Relaxed crystal structures

LuCu3Mn4O12 (Im-3), relaxed in r2SCAN:
{"group": "Im-3", "cell": {"a": 7.219}, "sites": [["Lu", "2a", 0, 0, 0], ["Cu", "6b", 0, 0.5, 0.5], ["Mn", "8c", 0.25, 0.25, 0.25], ["O", "24g", 0, 0.1771, 0.2969]]}

MnVO3 (Pnma), relaxed in r2SCAN:
{"group": "Pnma", "cell": {"a": 5.235, "b": 7.385, "c": 5.076}, "sites": [["Mn", "4c", 0.0527, 0.25, 0.987], ["V", "4b", 0, 0, 0.5], ["O", "4c", 0.4508, 0.25, 0.1205], ["O", "8d", 0.3032, 0.0619, 0.6848]]}

MnVO3 (R-3), relaxed in r2SCAN:
{"group": "R-3", "cell": {"a": 5.072, "c": 13.97}, "sites": [["Mn", "6c", 0, 0, 0.3599], ["V", "6c", 0, 0, 0.1503], ["O", "18f", 0.3174, 0.025, 0.2445]]}

MnVO3 (Cc), relaxed in r2SCAN:
{"group": "Cc", "cell": {"a": 8.481, "b": 5.132, "c": 5.432, "beta": 121.46}, "sites": [["Mn", "4a", 0, 0.2409, 0], ["V", "4a", 0.1907, 0.2473, 0.6044], ["O", "4a", 0.1085, 0.42, 0.8182], ["O", "4a", 0.2501, 0.0983, 0.3082], ["O", "4a", 0.4422, 0.3792, 0.7952]]}

Mn3Ti3O8 (R-3m), relaxed in r2SCAN:
{"group": "R-3m", "cell": {"a": 5.983, "c": 15.286}, "sites": [["Mn", "3a", 0, 0, 0], ["Mn", "6c", 0, 0, 0.3745], ["Ti", "9d", 0.5, 0, 0.5], ["O", "6c", 0, 0, 0.2407], ["O", "18h", 0.1548, 0.8452, 0.0933]]}

Mn3GaV2O8 (P1), relaxed in r2SCAN:
{"group": "P1", "cell": {"a": 5.898, "b": 5.962, "c": 5.981, "alpha": 119.36, "beta": 90.79, "gamma": 118.69}, "sites": [["Mn", "1a", 0, 0, 0], ["Mn", "1a", 0.0043, 0.006, 0.5003], ["Mn", "1a", 0.6199, 0.2444, 0.3681], ["Ga", "1a", 0.3864, 0.7698, 0.6416], ["V", "1a", 0.0011, 0.5076, 0.0054], ["V", "1a", 0.5093, 0.512, 0.0068], ["O", "1a", 0.2108, 0.9626, 0.216], ["O", "1a", 0.2552, 0.5122, 0.7707], ["O", "1a", 0.2602, 0.0337, 0.7809], ["O", "1a", 0.2675, 0.5246, 0.2614], ["O", "1a", 0.7436, 0.4971, 0.7709], ["O", "1a", 0.746, 0.9576, 0.2116], ["O", "1a", 0.7583, 0.5113, 0.2279], ["O", "1a", 0.7737, 0.0293, 0.7783]]}

LiMn3O4 (P-4m2), relaxed in r2SCAN:
{"group": "P-4m2", "cell": {"a": 4.15, "c": 4.513}, "sites": [["Li", "1a", 0, 0, 0], ["Mn", "1b", 0.5, 0.5, 0], ["Mn", "2g", 0, 0.5, 0.4838], ["O", "1c", 0.5, 0.5, 0.5], ["O", "1d", 0, 0, 0.5], ["O", "2g", 0, 0.5, 0.997]]}

CaMn7O12 (Im-3), relaxed in r2SCAN:
{"group": "Im-3", "cell": {"a": 7.358}, "sites": [["Ca", "2a", 0, 0, 0], ["Mn", "6b", 0, 0.5, 0.5], ["Mn", "8c", 0.25, 0.25, 0.25], ["O", "24g", 0, 0.1783, 0.309]]}

CaMn7O12 (Im-3), relaxed in r2SCAN+U:
{"group": "Im-3", "cell": {"a": 7.388}, "sites": [["Ca", "2a", 0, 0, 0], ["Mn", "6b", 0, 0.5, 0.5], ["Mn", "8c", 0.25, 0.25, 0.25], ["O", "24g", 0, 0.1784, 0.309]]}

Mn7ThO12 (Im-3), relaxed in r2SCAN:
{"group": "Im-3", "cell": {"a": 7.493}, "sites": [["Th", "2a", 0, 0, 0], ["Mn", "6b", 0, 0.5, 0.5], ["Mn", "8c", 0.25, 0.25, 0.25], ["O", "24g", 0, 0.1726, 0.3034]]}

Mn2TiVO6 (Pc), relaxed in r2SCAN:
{"group": "Pc", "cell": {"a": 7.474, "b": 5.114, "c": 5.256, "beta": 90.15}, "sites": [["Mn", "2a", 0, 0.2343, 0], ["Mn", "2a", 0.4956, 0.2534, 0.1011], ["Ti", "2a", 0.7423, 0.2523, 0.5516], ["V", "2a", 0.2407, 0.2572, 0.5497], ["O", "2a", 0.1722, 0.064, 0.2727], ["O", "2a", 0.2911, 0.4232, 0.8686], ["O", "2a", 0.4867, 0.1397, 0.4999], ["O", "2a", 0.6756, 0.4349, 0.8547], ["O", "2a", 0.7985, 0.0707, 0.2293], ["O", "2a", 0.9875, 0.3697, 0.6036]]}

Mn7ThO12 (Pm), relaxed in r2SCAN:
{"group": "Pm", "cell": {"a": 5.268, "b": 7.626, "c": 5.176, "beta": 88.72}, "sites": [["Th", "1a", 0.055, 0, 0.987], ["Mn", "1a", 0.555, 0, 0.5047], ["Mn", "1b", 0.4817, 0.5, 0.4985], ["Mn", "1b", 0.9607, 0.5, 0.0099], ["Mn", "2c", 0.0145, 0.2636, 0.4976], ["Mn", "2c", 0.5161, 0.2625, 0.0003], ["O", "1a", 0.5044, 0, 0.1054], ["O", "1a", 0.9622, 0, 0.431], ["O", "1b", 0.0809, 0.5, 0.6022], ["O", "1b", 0.5499, 0.5, 0.8907], ["O", "2c", 0.3193, 0.1859, 0.6946], ["O", "2c", 0.816, 0.2174, 0.8025], ["O", "2c", 0.7074, 0.3131, 0.3046], ["O", "2c", 0.1958, 0.2944, 0.176]]}

Mn7ThO12 (P1), relaxed in r2SCAN:
{"group": "P1", "cell": {"a": 10.793, "b": 5.341, "c": 5.511, "alpha": 56.09, "beta": 60.64, "gamma": 58.78}, "sites": [["Th", "1a", 0.178, 0.356, 0.356], ["Mn", "1a", 0.0195, 0.1489, 0.1657], ["Mn", "1a", 0.3105, 0.593, 0.6055], ["Mn", "1a", 0.3977, 0.8868, 0.8781], ["Mn", "1a", 0.5638, 0.0897, 0.0564], ["Mn", "1a", 0.6479, 0.3228, 0.2604], ["Mn", "1a", 0.7823, 0.6287, 0.608], ["Mn", "1a", 0.8911, 0.83, 0.8273], ["O", "1a", 0.2105, 0.8908, 0.2891], ["O", "1a", 0.0922, 0.4911, 0.9154], ["O", "1a", 0.9268, 0.2294, 0.575], ["O", "1a", 0.2208, -0.1137, 0.7904], ["O", "1a", 0.3846, 0.2707, -0.0499], ["O", "1a", -0.0388, 0.7746, 0.4242], ["O", "1a", 0.7384, 0.9349, 0.1811], ["O", "1a", 0.5986, 0.5017, 0.8816], ["O", "1a", 0.392, 0.2791, 0.4505], ["O", "1a", 0.6771, 0.0227, 0.6549], ["O", "1a", 0.8457, 0.4452, 0.0212], ["O", "1a", 0.5189, 0.7005, 0.319]]}
